Relaxed structures: NiTa2F12

In NiTa2F12, every F atom was replaced by H, Cl or Br. Each began in the structure of NiTa2F12, and the atoms and the lattice relaxed within its symmetry.

NiTa2F12 (P-1), spin-polarized, relaxed in rVV10:
{"group": "P-1", "cell": {"a": 5.021, "b": 5.408, "c": 8.801, "alpha": 74.43, "beta": 89.77, "gamma": 63.05}, "sites": [["F", "2i", 0.0064, 0.7396, 0.8715], ["F", "2i", 0.0298, 0.2646, 0.4458], ["F", "2i", 0.0697, 0.2598, 0.8083], ["F", "2i", 0.4477, 0.7477, 0.0643], ["F", "2i", 0.4511, 0.7499, 0.7087], ["F", "2i", 0.4627, 0.7406, 0.3696], ["Ni", "1a", 0, 0, 0], ["Ta", "2i", 0.2644, 0.5126, 0.7329]]}

NiTa2H12 (P-1), relaxed in rVV10:
{"group": "P-1", "cell": {"a": 3.798, "b": 4.028, "c": 7.153, "alpha": 104.16, "beta": 92.6, "gamma": 111.14}, "sites": [["H", "2i", 0.1399, 0.8587, 0.5903], ["H", "2i", 0.1833, 0.7229, 0.9049], ["H", "2i", 0.2384, 0.2964, 0.8937], ["H", "2i", 0.3042, 0.6622, 0.3017], ["H", "2i", 0.3696, 0.1536, 0.1557], ["H", "2i", 0.3883, 0.2294, 0.418], ["Ni", "1a", 0, 0, 0], ["Ta", "2i", 0.2338, 0.4277, 0.6607]]}

NiTa2Cl12 (P-1), spin-polarized, relaxed in rVV10:
{"group": "P-1", "cell": {"a": 6.053, "b": 6.54, "c": 10.618, "alpha": 74.5, "beta": 89.96, "gamma": 62.52}, "sites": [["Cl", "2i", 0.0271, 0.255, 0.1224], ["Cl", "2i", 0.039, 0.2604, 0.4406], ["Cl", "2i", 0.0486, 0.255, 0.8001], ["Cl", "2i", 0.4443, 0.7551, 0.7106], ["Cl", "2i", 0.4581, 0.7521, 0.0443], ["Cl", "2i", 0.4633, 0.7501, 0.3632], ["Ni", "1a", 0, 0, 0], ["Ta", "2i", 0.2648, 0.5077, 0.7432]]}

NiTa2Br12 (P-1), spin-polarized, relaxed in rVV10:
{"group": "P-1", "cell": {"a": 6.439, "b": 6.951, "c": 11.237, "alpha": 74.37, "beta": 89.96, "gamma": 62.42}, "sites": [["Br", "2i", 0.0321, 0.2534, 0.1224], ["Br", "2i", 0.0414, 0.2572, 0.4439], ["Br", "2i", 0.0439, 0.2563, 0.7971], ["Br", "2i", 0.4451, 0.7587, 0.7095], ["Br", "2i", 0.4601, 0.7517, 0.3646], ["Br", "2i", 0.4605, 0.752, 0.0417], ["Ni", "1a", 0, 0, 0], ["Ta", "2i", 0.2665, 0.5082, 0.743]]}
